Relaxed point defects in Pb2ZrTiO6 (I4mm)

Each is one defect in a periodic cell, named by the atoms that it adds and removes. Nearby atoms may have rearranged, and its site needn't be the most stable one. Unless it was free, the lattice is the bulk crystal's, which may come from another functional.

O in place of one Ti atom (O37Pb12Ti5Zr6, charge -1, atomic moments summing to 0.9 μB), loosely relaxed in r2SCAN:
60
Lattice="8.5179 2.8393 -4.2139 -2.8393 8.5179 -4.2139 2.8393 8.5179 4.2139" pbc="T T T"
O 4.21 9.853 -6.895
Zr 5.581 11.333 -6.768
O 5.946 11.136 -4.856
O 2.873 8.607 -4.713
Pb 2.577 11.208 -4.739
O 5.662 5.599 -4.467
Pb -0.191 8.499 -4.388
Pb 8.415 16.966 -4.285
Pb 8.422 5.685 -4.217
Pb 5.875 8.772 -4.234
Pb 8.135 11.409 -4.234
Pb 5.788 14.179 -4.244
O 4.177 12.433 -3.05
O -1.39 6.958 -2.913
O 4.306 10.173 -2.822
O 1.297 7.119 -2.673
O 7.142 7.081 -2.725
O -1.254 9.885 -2.725
O 1.325 12.849 -2.732
O 7.237 9.948 -2.56
O 1.552 10.11 -2.566
O 7.145 12.871 -2.643
O 7.225 15.746 -2.615
O 7.193 4.431 -2.495
O 4.426 7.228 -2.495
Zr 2.739 8.435 -2.466
Zr 2.777 14.246 -2.481
O 4.59 15.368 -2.508
Zr 2.752 2.808 -2.422
O 1.489 4.448 -2.361
Ti -0.027 5.665 -2.369
Ti 5.666 5.69 -2.375
Ti 0.056 11.305 -2.448
Ti 5.653 17.024 -2.393
O 4.399 4.343 -2.254
Zr 8.591 8.467 -2.313
O 4.433 11.384 -2.194
Zr 8.53 14.256 -2.211
Pb 7.93 11.363 -0.65
O -0.127 5.785 -0.556
O 0.042 11.431 -0.589
O 3.001 8.58 -0.463
O 3.112 13.922 -0.523
O 3.01 2.747 -0.375
O 5.832 5.899 -0.439
O 8.589 8.337 -0.352
Pb 5.404 8.411 -0.292
Pb 2.763 5.484 -0.207
O 5.833 11.719 -0.179
Pb 5.461 14.074 -0.229
Pb 2.582 11.233 -0.102
O 1.467 4.134 1.376
O 1.572 12.744 1.544
O 1.64 7.024 1.598
O 4.417 7.313 1.641
O 7.118 9.805 1.627
O 1.452 9.887 1.586
O 4.133 9.984 1.572
Ti 2.774 8.52 1.815
O 2.918 8.558 3.649

O in place of one Ti atom (O37Pb12Ti5Zr6, charge -3, atomic moments summing to 0.9 μB), loosely relaxed in r2SCAN:
60
Lattice="8.5179 2.8393 -4.2139 -2.8393 8.5179 -4.2139 2.8393 8.5179 4.2139" pbc="T T T"
O 4.025 10.051 -6.976
Zr 5.657 11.396 -6.788
O 5.505 11.18 -4.806
O 3.062 8.676 -4.666
O 5.534 5.573 -4.565
Pb 5.999 8.867 -4.441
Pb 0.053 8.756 -4.325
Pb 3.184 11.502 -4.346
Pb 8.237 11.59 -4.283
Pb 5.57 14.245 -4.272
O 7.361 9.983 -2.965
O 1.475 4.371 -2.778
O 7.06 13.01 -2.812
O 7.182 4.432 -2.679
O 1.204 7.198 -2.734
O 6.968 7.164 -2.736
O 1.349 10.022 -2.737
O 1.278 12.882 -2.727
O 4.227 12.911 -2.735
O 7.195 15.847 -2.668
O -1.535 6.892 -2.603
Ti 0.106 5.708 -2.49
Zr 2.821 8.435 -2.466
O -1.303 9.88 -2.537
O 4.471 15.588 -2.52
O 4.57 4.049 -2.399
Ti 5.606 5.756 -2.397
O 4.038 6.727 -2.438
Ti 0.062 11.419 -2.44
Zr 2.771 14.317 -2.43
Zr 2.867 2.932 -2.31
Zr 8.555 8.547 -2.327
O 4.849 9.22 -2.331
O 3.911 10.3 -2.295
Zr 8.526 14.305 -2.291
Ti 5.713 17.096 -2.28
Pb 5.604 13.398 -0.877
O 0.161 5.578 -0.64
O 0.181 11.483 -0.568
O 5.809 5.768 -0.535
O 2.674 8.426 -0.457
O 2.685 14.172 -0.453
O 8.271 8.61 -0.365
O 2.618 2.782 -0.333
Pb 2.835 5.937 -0.194
O 6.022 11.239 -0.229
Pb 5.803 8.832 -0.061
Pb 2.718 11.293 -0.054
Pb 8.453 11.453 -0.111
Pb 0.139 14.126 -0.099
Pb 0.018 2.994 -0.019
O 4.302 7.331 1.422
O 1.381 9.865 1.55
O 4.121 10.011 1.464
O 1.571 12.743 1.543
O 1.318 4.082 1.64
O 1.656 7.001 1.7
Ti 2.817 8.556 1.796
O 6.954 9.716 1.875
O 2.945 8.568 3.635

O in place of one Pb atom (O37Pb11Ti6Zr6, charge +2), loosely relaxed in r2SCAN:
60
Lattice="8.5179 2.8393 -4.2139 -2.8393 8.5179 -4.2139 2.8393 8.5179 4.2139" pbc="T T T"
Zr 5.684 11.149 -6.787
O 4.092 9.973 -6.706
O 2.651 8.351 -4.816
O 5.786 11.726 -4.797
Pb 2.83 11.57 -4.617
O 5.655 5.779 -4.489
Pb 0.057 8.249 -4.401
Pb 5.712 8.494 -4.223
Pb 5.931 13.969 -4.076
O 4.42 15.532 -2.967
O 4.327 9.954 -2.751
O 7.091 10.032 -2.766
O -1.725 10.263 -2.8
O 1.444 4.281 -2.706
O 7.342 4.549 -2.665
O 4.463 12.785 -2.696
O 7.08 15.619 -2.706
O 4.562 4.048 -2.615
O 1.404 6.987 -2.64
O 4.143 6.973 -2.591
O -1.273 7.104 -2.593
O 1.057 9.794 -2.576
Ti 0.083 11.45 -2.576
O 7.133 12.752 -2.584
O 8.494 5.396 -2.508
Ti 5.55 5.782 -2.453
O 6.808 7.27 -2.502
Zr 8.521 8.418 -2.492
O 1.582 12.535 -2.451
Zr 2.849 14.168 -2.507
Zr 2.736 8.6 -2.444
Ti 5.675 11.288 -2.364
Ti 5.632 16.991 -2.435
Zr 2.829 2.809 -2.307
Ti 0.014 5.617 -2.324
Zr 8.622 14.221 -2.193
O 5.632 5.486 -0.559
O -0.345 11.335 -0.604
O 0.01 5.643 -0.52
O 2.871 8.54 -0.486
O 8.717 8.63 -0.497
O 5.728 11.259 -0.549
O 3.038 14.364 -0.533
O 3.047 2.903 -0.349
Pb -0.19 13.892 -0.348
Pb 2.732 5.926 -0.199
Pb 8.331 11.137 -0.22
Pb 5.554 8.513 -0.128
Pb -0.009 8.6 -0.113
Pb 5.497 14.209 -0.123
Pb 2.859 11.293 0.018
O 1.435 7.208 1.448
O 4.226 7.111 1.512
O 7.069 9.764 1.475
O 1.487 9.929 1.532
O 4.226 9.873 1.549
O 1.506 12.813 1.464
O 1.722 4.463 1.6
Ti 2.799 8.515 1.878
O 2.791 8.361 3.692

O in place of one Pb atom (O37Pb11Ti6Zr6, charge +4), loosely relaxed in r2SCAN:
60
Lattice="8.5179 2.8393 -4.2139 -2.8393 8.5179 -4.2139 2.8393 8.5179 4.2139" pbc="T T T"
O 3.943 10.065 -6.68
Zr 5.643 11.134 -6.71
O 2.641 8.282 -4.731
O 5.668 11.45 -4.738
O 5.574 5.705 -4.506
Pb 2.813 11.54 -4.504
Pb 0.09 8.268 -4.273
Pb 5.74 8.68 -4.267
Pb 5.791 14.031 -4.291
O 8.562 5.291 -3.249
O 7.108 10.04 -2.885
O -1.667 10.185 -2.89
O 4.358 15.626 -2.903
O 7.426 4.573 -2.822
O 4.746 3.894 -2.677
O 1.488 4.311 -2.715
O 4.381 9.917 -2.672
O 7.115 12.786 -2.717
O 7.102 15.751 -2.742
O -1.34 7.047 -2.634
O 1.359 7.014 -2.587
Zr 8.547 8.453 -2.587
O 1.116 9.798 -2.64
O 4.439 12.758 -2.626
Ti 5.636 5.832 -2.51
O 4.11 6.868 -2.527
O 6.838 7.273 -2.504
Ti 0.124 11.475 -2.461
O 1.598 12.592 -2.464
Zr 2.887 14.202 -2.493
Zr 2.788 8.578 -2.409
Ti 5.732 11.359 -2.439
Ti 0.029 5.605 -2.322
Ti 5.615 16.918 -2.336
Zr 2.745 2.766 -2.223
Zr 8.547 14.228 -2.231
O 5.648 5.436 -0.603
O 0.029 11.34 -0.575
O 6.03 11.252 -0.563
O -0.017 5.59 -0.522
O 8.586 9.005 -0.54
O 11.005 11.124 -0.499
O 3.052 14.421 -0.503
O 2.865 8.596 -0.447
O 3.066 3.023 -0.328
Pb -0.051 13.934 -0.294
Pb 2.836 5.902 -0.195
Pb 0.032 8.644 -0.078
Pb 5.542 8.556 -0.078
Pb 5.514 14.189 -0.106
Pb 2.729 11.271 0.011
Pb 8.225 10.98 0.1
O 1.419 7.197 1.334
O 1.519 12.798 1.429
O 4.175 7.099 1.547
O 1.439 9.914 1.55
O 7.002 9.751 1.589
O 4.173 9.865 1.661
O 1.67 4.42 1.774
Ti 2.731 8.484 1.906

O in place of one Pb atom (O37Pb11Ti6Zr6, charge -2), loosely relaxed in r2SCAN:
60
Lattice="8.5179 2.8393 -4.2139 -2.8393 8.5179 -4.2139 2.8393 8.5179 4.2139" pbc="T T T"
O 4.18 9.861 -6.952
Zr 5.639 11.433 -6.71
O 2.839 8.474 -4.803
O 5.7 11.219 -4.725
O 5.531 5.61 -4.594
Pb 5.741 8.753 -4.404
Pb -0.065 8.42 -4.27
Pb 2.742 11.484 -4.342
Pb 5.72 14.299 -4.31
O 4.228 4.178 -2.717
O 1.358 4.297 -2.712
O 9.398 6.432 -2.661
O -1.49 6.94 -2.719
O 1.261 7.091 -2.703
O 4.368 9.901 -2.701
O 1.422 9.983 -2.705
O 7.081 9.983 -2.744
O 4.34 12.717 -2.744
O 7.091 12.717 -2.739
O 4.289 15.642 -2.745
O 7.04 15.62 -2.725
O 6.97 4.277 -2.608
O 4.054 6.85 -2.622
O 6.76 7.232 -2.598
O -1.157 9.665 -2.587
O 1.559 12.582 -2.637
Ti 5.707 5.721 -2.491
Zr 2.829 8.54 -2.483
Zr 8.5 8.464 -2.521
Ti -0.036 11.299 -2.47
Ti -0.042 5.662 -2.397
Ti 5.678 11.368 -2.438
Zr 2.82 14.164 -2.403
Ti 5.664 17.028 -2.405
Zr 2.73 2.801 -2.29
Zr 8.53 14.183 -2.319
O 5.542 5.62 -0.589
O -0.08 5.723 -0.576
O -0.025 11.333 -0.617
O 5.722 11.331 -0.616
O 2.831 8.414 -0.503
O 8.488 8.414 -0.539
O 2.813 14.198 -0.452
O 2.894 2.815 -0.363
Pb 3.029 5.934 -0.356
Pb -0.034 8.565 -0.139
Pb 5.718 8.557 -0.108
Pb 2.747 11.353 -0.068
Pb 5.702 14.102 -0.051
Pb -0.023 14.193 -0.09
Pb 8.395 11.368 -0.035
O 4.203 9.849 1.45
O 4.165 7.078 1.49
O 1.37 7.239 1.527
O 1.471 9.929 1.476
O 7.096 9.861 1.488
O 1.443 12.77 1.472
O 1.926 4.646 1.656
Ti 2.777 8.489 1.828
O 2.862 8.432 3.647

O in place of one Pb atom (O37Pb11Ti6Zr6, charge -4), loosely relaxed in r2SCAN:
60
Lattice="8.5179 2.8393 -4.2139 -2.8393 8.5179 -4.2139 2.8393 8.5179 4.2139" pbc="T T T"
O 4.322 9.776 -7.005
Zr 5.503 11.679 -6.756
O 2.843 8.633 -4.802
O 5.744 11.498 -4.763
O 5.702 5.578 -4.553
Pb 2.75 11.351 -4.369
Pb 8.307 11.362 -4.411
Pb 5.709 14.16 -4.355
Pb 2.975 5.698 -4.167
Pb -0.076 8.488 -4.245
Pb 5.634 8.515 -4.241
O 4.247 7.114 -2.808
O 7.148 10.075 -2.767
O 1.287 4.266 -2.706
O -1.389 7.083 -2.74
O 1.367 7.089 -2.702
O 4.417 9.952 -2.68
O 7.135 12.725 -2.689
O 1.456 12.769 -2.746
O 4.296 15.712 -2.704
O 4.026 4.499 -2.572
O 6.794 7.398 -2.617
Zr 8.565 8.397 -2.556
O -1.095 9.806 -2.615
O 1.52 10.064 -2.63
O 4.369 12.745 -2.647
O 7.08 15.627 -2.567
O 6.294 3.579 -2.531
Ti 5.988 5.52 -2.495
Zr 2.825 2.842 -2.379
O 7.914 5.215 -2.416
Ti -0.025 5.696 -2.398
Zr 2.856 8.539 -2.355
Ti -0.001 11.342 -2.412
Ti 5.705 11.364 -2.389
Zr 2.906 14.19 -2.367
Ti 5.746 17.04 -2.398
Zr 8.554 14.174 -2.296
O 5.756 5.695 -0.599
O -0.003 5.771 -0.579
O 0.022 11.375 -0.57
O 5.769 11.359 -0.57
O 8.513 8.503 -0.543
O 3.024 2.785 -0.437
O 2.914 8.495 -0.417
O 2.81 14.213 -0.427
Pb 5.766 8.369 -0.169
Pb 8.447 11.06 -0.249
Pb 3.001 5.626 -0.112
Pb 2.814 11.326 0.009
Pb 0.058 14.256 -0.025
O 7.183 9.932 1.448
O 1.616 4.273 1.515
O 4.253 7.121 1.504
O 1.483 7.156 1.531
O 1.512 9.938 1.492
O 4.23 9.889 1.485
O 1.42 12.841 1.519
Ti 2.826 8.512 1.786
O 2.86 8.509 3.647

O in place of one Pb atom (O37Pb11Ti6Zr6, charge +1, atomic moments summing to 0.9 μB), loosely relaxed in r2SCAN:
60
Lattice="8.5179 2.8393 -4.2139 -2.8393 8.5179 -4.2139 2.8393 8.5179 4.2139" pbc="T T T"
Zr 5.685 11.093 -6.759
O 4.06 9.994 -6.744
O 2.692 8.407 -4.767
O 5.712 11.562 -4.803
O 5.621 5.759 -4.511
Pb 2.849 11.554 -4.538
Pb 0.075 8.262 -4.4
Pb 5.717 8.536 -4.234
Pb 5.782 14.027 -4.217
O 8.515 5.349 -2.906
O 7.387 4.533 -2.802
O 7.088 10.026 -2.758
O -1.701 10.221 -2.842
O 4.319 15.64 -2.773
O 1.453 4.284 -2.705
O 1.409 6.98 -2.659
O 4.322 9.948 -2.729
O 4.414 12.766 -2.654
O 7.101 15.698 -2.659
O 4.537 4.095 -2.615
O 4.147 6.975 -2.569
O -1.261 7.077 -2.606
O 1.075 9.781 -2.602
O 7.106 12.76 -2.639
Ti 5.542 5.79 -2.467
O 6.83 7.253 -2.539
Zr 8.516 8.424 -2.475
Ti 0.124 11.457 -2.503
O 1.605 12.555 -2.54
Zr 2.868 14.188 -2.467
Zr 2.748 8.594 -2.421
Ti 5.673 11.332 -2.375
Ti 5.638 16.978 -2.393
Zr 2.838 2.813 -2.284
Ti 0.019 5.599 -2.324
Zr 8.565 14.214 -2.223
O 5.73 5.494 -0.578
O 5.736 11.281 -0.558
O -0.085 11.382 -0.599
O 0.025 5.652 -0.516
O 2.846 8.547 -0.462
O 8.662 8.616 -0.479
O 2.987 14.305 -0.487
O 3.028 2.893 -0.346
Pb -0.19 13.896 -0.307
Pb 8.331 11.139 -0.193
Pb 2.734 5.901 -0.149
Pb 5.576 8.543 -0.083
Pb -0.023 8.593 -0.073
Pb 5.501 14.182 -0.109
Pb 2.813 11.306 0.016
O 4.193 7.082 1.5
O 1.424 7.201 1.453
O 7.083 9.821 1.476
O 1.509 12.796 1.492
O 1.709 4.434 1.632
O 1.479 9.921 1.562
O 4.24 9.858 1.563
Ti 2.799 8.52 1.878
O 2.813 8.361 3.688

O in place of one Pb atom (O37Pb11Ti6Zr6, charge +3, atomic moments summing to 0.9 μB), loosely relaxed in r2SCAN:
60
Lattice="8.5179 2.8393 -4.2139 -2.8393 8.5179 -4.2139 2.8393 8.5179 4.2139" pbc="T T T"
O 3.937 10.058 -6.683
Zr 5.638 11.089 -6.706
O 5.655 11.469 -4.757
O 2.682 8.318 -4.722
O 5.63 5.697 -4.507
Pb 2.821 11.524 -4.473
Pb 0.093 8.263 -4.333
Pb 5.736 8.635 -4.277
Pb 5.79 14.047 -4.253
O 8.568 5.282 -3.223
O 7.101 10.039 -2.902
O -1.681 10.191 -2.895
O 7.461 4.605 -2.79
O 4.36 15.624 -2.847
O 4.753 3.907 -2.685
O 1.508 4.316 -2.711
O 4.389 9.91 -2.666
O 7.114 12.787 -2.706
O 7.104 15.744 -2.719
O -1.349 7.028 -2.634
O 1.356 7.019 -2.619
Zr 8.543 8.471 -2.595
O 1.147 9.833 -2.629
O 4.428 12.747 -2.62
Ti 5.617 5.848 -2.498
O 4.111 6.877 -2.54
O 6.842 7.276 -2.51
Ti 0.133 11.486 -2.457
O 1.576 12.622 -2.486
Zr 2.884 14.204 -2.467
Zr 2.779 8.583 -2.411
Ti 5.737 11.343 -2.447
Ti 0.037 5.59 -2.34
Ti 5.626 16.922 -2.315
Zr 2.739 2.76 -2.21
Zr 8.565 14.215 -2.228
O 5.666 5.447 -0.612
O 6.034 11.24 -0.571
O 0.013 11.37 -0.581
O 0.001 5.596 -0.533
O 2.881 8.55 -0.452
O 8.566 9.001 -0.545
O 10.953 11.194 -0.486
O 3.018 14.344 -0.49
O 3.024 3.012 -0.321
Pb -0.039 13.925 -0.289
Pb 2.83 5.914 -0.182
Pb 0.026 8.635 -0.132
Pb 5.515 8.559 -0.074
Pb 5.526 14.149 -0.132
Pb 2.749 11.285 -0.026
Pb 8.221 10.978 0.091
O 1.42 7.203 1.353
O 1.525 12.783 1.435
O 1.448 9.92 1.507
O 4.175 7.107 1.577
O 7.004 9.752 1.602
O 4.169 9.872 1.65
O 1.643 4.412 1.762
Ti 2.717 8.504 1.913

O in place of one Pb atom (O37Pb11Ti6Zr6, charge -1, atomic moments summing to 0.9 μB), loosely relaxed in r2SCAN:
60
Lattice="8.5179 2.8393 -4.2139 -2.8393 8.5179 -4.2139 2.8393 8.5179 4.2139" pbc="T T T"
O 4.189 9.848 -6.938
Zr 5.641 11.454 -6.717
O 2.833 8.449 -4.803
O 5.707 11.219 -4.73
O 5.553 5.618 -4.576
Pb 5.729 8.782 -4.435
Pb 2.784 11.534 -4.398
Pb -0.064 8.412 -4.268
Pb 5.725 14.279 -4.271
O 4.354 12.745 -2.789
O 4.292 15.62 -2.772
O 4.228 4.155 -2.73
O 1.351 4.285 -2.684
O 9.453 6.512 -2.727
O -1.493 6.937 -2.743
O 1.257 7.078 -2.704
O 1.415 9.936 -2.682
O 4.351 9.908 -2.704
O 7.047 9.991 -2.731
O 7.086 12.727 -2.739
O 7.038 15.608 -2.735
O 6.966 4.279 -2.582
O 4.047 6.826 -2.615
O 6.774 7.211 -2.576
O -1.168 9.692 -2.614
O 1.599 12.533 -2.627
Ti 5.712 5.723 -2.52
Zr 2.848 8.521 -2.509
Zr 8.457 8.534 -2.504
Ti 0.051 11.252 -2.471
Ti -0.035 5.658 -2.389
Ti 5.662 11.373 -2.439
Zr 2.807 14.165 -2.395
Ti 5.659 17.026 -2.409
Zr 2.73 2.798 -2.277
Zr 8.537 14.182 -2.307
O 5.472 5.584 -0.577
O -0.091 5.728 -0.564
O -0.021 11.334 -0.63
O 5.686 11.334 -0.62
O 2.834 8.362 -0.508
O 8.505 8.441 -0.538
O 2.833 14.154 -0.446
O 2.905 2.818 -0.345
Pb 3.068 5.996 -0.349
Pb -0.027 8.588 -0.153
Pb 5.715 8.564 -0.106
Pb 2.753 11.386 -0.073
Pb -0.034 14.206 -0.056
Pb 8.372 11.354 -0.03
Pb 5.675 14.081 -0.047
O 4.125 7.042 1.518
O 1.341 7.267 1.543
O 4.213 9.82 1.469
O 7.09 9.845 1.487
O 1.481 9.939 1.473
O 1.437 12.775 1.47
O 1.941 4.66 1.608
Ti 2.766 8.505 1.852
O 2.845 8.448 3.667

O in place of one Pb atom (O37Pb11Ti6Zr6, charge -3, atomic moments summing to 0.9 μB), loosely relaxed in r2SCAN:
60
Lattice="8.5179 2.8393 -4.2139 -2.8393 8.5179 -4.2139 2.8393 8.5179 4.2139" pbc="T T T"
O 4.336 9.787 -6.995
Zr 5.586 11.554 -6.752
O 2.87 8.608 -4.802
O 5.778 11.463 -4.76
O 5.649 5.618 -4.56
Pb 8.337 11.368 -4.402
Pb -0.048 8.478 -4.266
Pb 5.65 8.539 -4.256
Pb 2.737 11.335 -4.331
Pb 5.726 14.137 -4.313
Pb 2.938 5.684 -4.195
O 4.267 7.098 -2.771
O 1.307 4.277 -2.702
O -1.385 7.074 -2.744
O 1.373 7.088 -2.7
O 4.415 9.958 -2.678
O 7.151 10.084 -2.736
O 7.118 12.75 -2.714
O 1.439 12.769 -2.733
O 4.374 12.761 -2.692
O 4.307 15.715 -2.714
O 4.048 4.513 -2.559
O 6.811 7.371 -2.6
Zr 8.57 8.418 -2.55
O -1.112 9.797 -2.622
O 1.519 10.053 -2.637
O 7.076 15.629 -2.625
O 6.379 3.682 -2.505
O 7.782 5.098 -2.495
Ti 5.837 5.617 -2.485
Zr 2.831 2.839 -2.374
Ti -0.016 5.689 -2.393
Zr 2.859 8.536 -2.353
Ti -0.009 11.333 -2.415
Ti 5.708 11.365 -2.387
Zr 2.895 14.195 -2.372
Ti 5.747 17.04 -2.402
Zr 8.56 14.18 -2.297
O 5.688 5.74 -0.594
O -0.021 5.779 -0.575
O 0.024 11.357 -0.575
O 5.777 11.388 -0.57
O 8.523 8.564 -0.538
O 3.024 2.793 -0.43
O 2.919 8.496 -0.416
O 2.822 14.218 -0.431
Pb 8.469 11.047 -0.287
Pb 5.749 8.385 -0.151
Pb 3.006 5.625 -0.112
Pb 0.054 14.214 -0.055
Pb 2.813 11.325 0.01
O 1.555 4.223 1.539
O 4.259 7.13 1.51
O 1.488 7.153 1.538
O 1.514 9.935 1.507
O 4.248 9.892 1.489
O 7.224 9.97 1.472
O 1.429 12.838 1.514
Ti 2.835 8.511 1.791
O 2.868 8.483 3.643

Zr in place of one O atom (O35Pb12Ti6Zr7, charge +2), relaxed in r2SCAN:
60
Lattice="8.5179 2.8393 -4.2139 -2.8393 8.5179 -4.2139 2.8393 8.5179 4.2139" pbc="T T T"
O 4.159 9.936 -6.896
Zr 5.608 11.395 -6.65
O 2.837 8.567 -4.727
O 5.439 11.494 -4.687
O 5.684 5.719 -4.493
Pb 5.937 14.342 -4.508
Pb 8.43 5.707 -4.289
Pb -0.143 8.317 -4.288
Pb 5.779 8.311 -4.339
Pb 2.794 11.244 -4.332
Pb 8.353 17.182 -4.226
O 4.479 9.769 -2.786
Ti 5.893 11.325 -2.841
O 7.229 4.506 -2.664
O -1.476 7.072 -2.708
O 7.346 10.197 -2.725
O 6.86 12.952 -2.651
O 4.418 15.554 -2.733
O 7.103 15.755 -2.702
O 7.004 7.233 -2.572
Zr 2.875 8.318 -2.598
O -1.284 9.91 -2.588
O 1.535 10.085 -2.571
O 1.374 12.817 -2.585
O 4.306 6.931 -2.506
O 1.195 7.196 -2.464
Zr 8.638 8.566 -2.513
Ti 0.015 11.274 -2.505
O 4.429 4.164 -2.432
O 1.391 4.407 -2.352
Ti 5.659 5.568 -2.381
Ti 0.03 5.708 -2.282
Zr 2.903 14.154 -2.347
Ti 5.679 17.053 -2.333
Zr 2.832 2.835 -2.215
Zr 8.407 14.178 -2.226
O 4.207 12.317 -2.086
Zr 4.302 10.477 -0.837
O 2.958 8.735 -0.57
O -0.148 5.703 -0.458
O 8.472 8.602 -0.477
O -0.045 11.409 -0.499
O 5.793 5.661 -0.44
O 2.909 2.839 -0.26
Pb 6.07 8.073 -0.251
Pb 0.384 8.605 -0.251
Pb 5.507 13.55 -0.283
O 2.847 14.197 -0.332
Pb 8.08 11.121 -0.238
Pb 3.056 5.694 -0.052
Pb 2.092 11.84 -0.08
O 4.265 10.034 1.276
O 1.658 7.176 1.406
O 1.437 4.167 1.564
O 4.375 7.205 1.566
O 1.411 9.94 1.569
O 7.106 9.852 1.64
O 1.34 12.887 1.686
Ti 2.943 8.599 1.765
O 3.018 8.65 3.588

Zr in place of one O atom (O35Pb12Ti6Zr7, charge +4), loosely relaxed in r2SCAN:
60
Lattice="8.5179 2.8393 -4.2139 -2.8393 8.5179 -4.2139 2.8393 8.5179 4.2139" pbc="T T T"
O 4.259 9.906 -6.694
Zr 5.737 11.384 -6.487
O 5.499 5.678 -4.843
O 2.842 8.495 -4.713
Pb 2.602 11.278 -4.542
O 5.799 11.325 -4.507
Pb 5.439 8.2 -4.432
Pb 8.449 5.514 -4.27
Pb -0.083 8.581 -4.326
Pb 5.881 14.149 -4.11
O 4.379 4.178 -2.95
O -1.302 9.945 -2.751
O 7.158 4.366 -2.652
O 4.144 6.941 -2.675
O -1.356 7.074 -2.714
O 6.866 7.126 -2.71
O 1.29 7.184 -2.678
O 1.495 10.126 -2.678
Ti 5.437 11.232 -2.673
O 4.015 12.495 -2.716
Zr 8.698 14.413 -2.687
O 4.364 15.571 -2.662
O 7.101 15.738 -2.65
O 1.422 4.476 -2.577
O 1.161 12.913 -2.575
Zr 2.831 14.204 -2.626
O 4.502 9.686 -2.519
Zr 2.793 2.894 -2.402
Ti 5.618 5.635 -2.406
Zr 8.502 8.371 -2.429
Ti 0.016 11.369 -2.423
O 9.582 12.562 -2.406
Ti 5.676 16.997 -2.354
Zr 2.805 8.544 -2.267
Ti 0.01 5.787 -2.201
O 7.255 10.661 -2.236
Zr 7.371 12.383 -0.855
O 5.487 5.537 -0.595
O 5.509 11.599 -0.563
O 2.835 14.139 -0.568
O -0.03 11.342 -0.546
O 2.974 2.941 -0.438
O -0.085 5.877 -0.394
O 8.481 8.494 -0.404
O 2.654 8.557 -0.292
Pb 3.074 11.668 -0.312
Pb 0.46 14.294 -0.316
Pb 9.287 10.639 -0.247
Pb 2.786 5.671 -0.056
Pb 5.881 8.595 -0.098
Pb 5.309 14.515 -0.086
Pb 0.064 8.492 0.012
O 1.315 4.103 1.489
O 4.257 7.242 1.505
O 7.044 9.815 1.587
O 4.081 10.029 1.562
O 1.595 12.91 1.598
O 1.499 7.013 1.7
Ti 2.898 8.573 1.689
O 2.948 8.448 3.672

Zr in place of one O atom (O35Pb12Ti6Zr7, charge +6), loosely relaxed in r2SCAN:
60
Lattice="8.5179 2.8393 -4.2139 -2.8393 8.5179 -4.2139 2.8393 8.5179 4.2139" pbc="T T T"
O 4.26 9.817 -6.884
Zr 5.688 11.329 -6.427
O 5.666 5.67 -4.764
O 2.882 8.404 -4.686
O 5.862 11.151 -4.456
Pb 5.57 8.241 -4.446
Pb 2.545 11.368 -4.436
Pb 5.745 14.475 -4.387
Pb -0.113 8.557 -4.259
O -1.415 7.013 -2.697
O -1.343 9.833 -2.693
O 4.162 12.609 -2.711
O 1.34 12.686 -2.677
Zr 8.588 14.242 -2.683
O 7.034 15.62 -2.735
O 4.343 4.175 -2.606
O 1.334 4.288 -2.587
O 7.143 4.363 -2.562
O 4.198 6.887 -2.601
O 1.322 7.079 -2.642
O 6.894 7.18 -2.626
Zr 8.657 8.281 -2.616
O 1.455 9.946 -2.63
Ti 5.458 11.419 -2.622
O 4.339 15.572 -2.637
O 4.614 9.742 -2.516
O 7.1 12.586 -2.47
Zr 2.76 14.213 -2.485
Zr 2.948 8.543 -2.366
Ti 0.054 11.3 -2.429
Zr 2.76 2.774 -2.291
Ti -0.039 5.683 -2.288
Ti 5.73 5.717 -2.294
Ti 5.638 17.001 -2.317
O 8.408 8.492 -0.553
O -0.047 11.254 -0.556
O 5.601 5.647 -0.487
O -0.16 5.787 -0.468
O 5.69 11.331 -0.537
O 2.862 14.164 -0.457
O 2.733 8.344 -0.389
Pb 9.107 10.644 -0.359
Zr 7.222 12.65 -0.407
O 2.901 2.727 -0.349
Pb 3.002 5.823 -0.315
Pb 0.238 8.567 -0.252
Pb -0.077 2.491 -0.115
Pb 5.839 8.613 -0.12
Pb 2.973 11.477 -0.114
Pb 0.289 14.238 -0.15
Pb 5.11 14.564 -0.146
O 4.104 7.057 1.525
O 4.2 9.848 1.546
O 1.502 9.907 1.465
O 1.473 12.847 1.498
O 1.388 4.001 1.583
O 1.255 7.176 1.645
O 7.115 9.794 1.631
Ti 2.858 8.527 1.697
O 2.782 8.463 3.641

Zr in place of one O atom (O35Pb12Ti6Zr7, charge -2), loosely relaxed in r2SCAN:
60
Lattice="8.5179 2.8393 -4.2139 -2.8393 8.5179 -4.2139 2.8393 8.5179 4.2139" pbc="T T T"
O 4.364 9.715 -6.814
Zr 5.607 11.337 -6.753
O 1.695 10.06 -6.331
O 5.688 11.164 -4.761
O 3.073 8.475 -4.569
O 5.788 5.758 -4.537
Pb 5.724 14.277 -4.548
Pb 5.836 8.582 -4.4
Pb 8.313 5.67 -4.277
Pb 2.713 11.42 -4.348
Pb 8.231 17.032 -4.306
Pb 0.006 8.392 -4.247
O 4.478 13.006 -2.86
O -1.337 7.146 -2.759
Ti 5.72 11.512 -2.836
O 4.21 4.311 -2.701
O 7.171 7.11 -2.726
O 7.007 9.95 -2.684
O -1.407 10.037 -2.703
O 6.968 15.576 -2.744
O 1.345 7.112 -2.562
Zr 8.615 8.64 -2.614
O 1.32 9.889 -2.615
O 4.232 10.112 -2.616
O 7.203 12.649 -2.552
O 7.12 4.424 -2.474
Ti 5.558 5.568 -2.526
Zr 2.894 8.455 -2.491
Ti -0.042 11.356 -2.472
Zr 2.823 14.275 -2.466
Ti 0.031 5.709 -2.386
O 4.461 7.11 -2.398
O 1.335 4.345 -2.296
O 1.573 12.605 -2.336
Zr 8.462 14.219 -2.305
O 4.219 15.857 -2.265
Zr 2.825 2.843 -2.18
Ti 5.672 17.063 -2.141
Zr 4.71 10.128 -0.567
O -0.139 5.784 -0.526
O 8.583 8.596 -0.53
O 0.027 11.319 -0.468
O 5.226 5.285 -0.437
Pb 6.336 7.824 -0.438
O 2.964 8.683 -0.431
Pb 5.412 13.483 -0.359
O 2.948 14.09 -0.389
Pb 7.82 11.043 -0.31
Pb 2.344 11.763 -0.261
O 3.041 3.083 -0.195
Pb 2.963 5.774 -0.245
Pb 0.24 8.736 -0.225
O 1.453 7.324 1.426
O 4.35 9.889 1.547
O 1.569 4.323 1.626
O 4.118 7.063 1.585
O 1.521 10.017 1.567
O 1.353 12.925 1.578
Ti 2.855 8.592 1.81
O 2.892 8.596 3.651
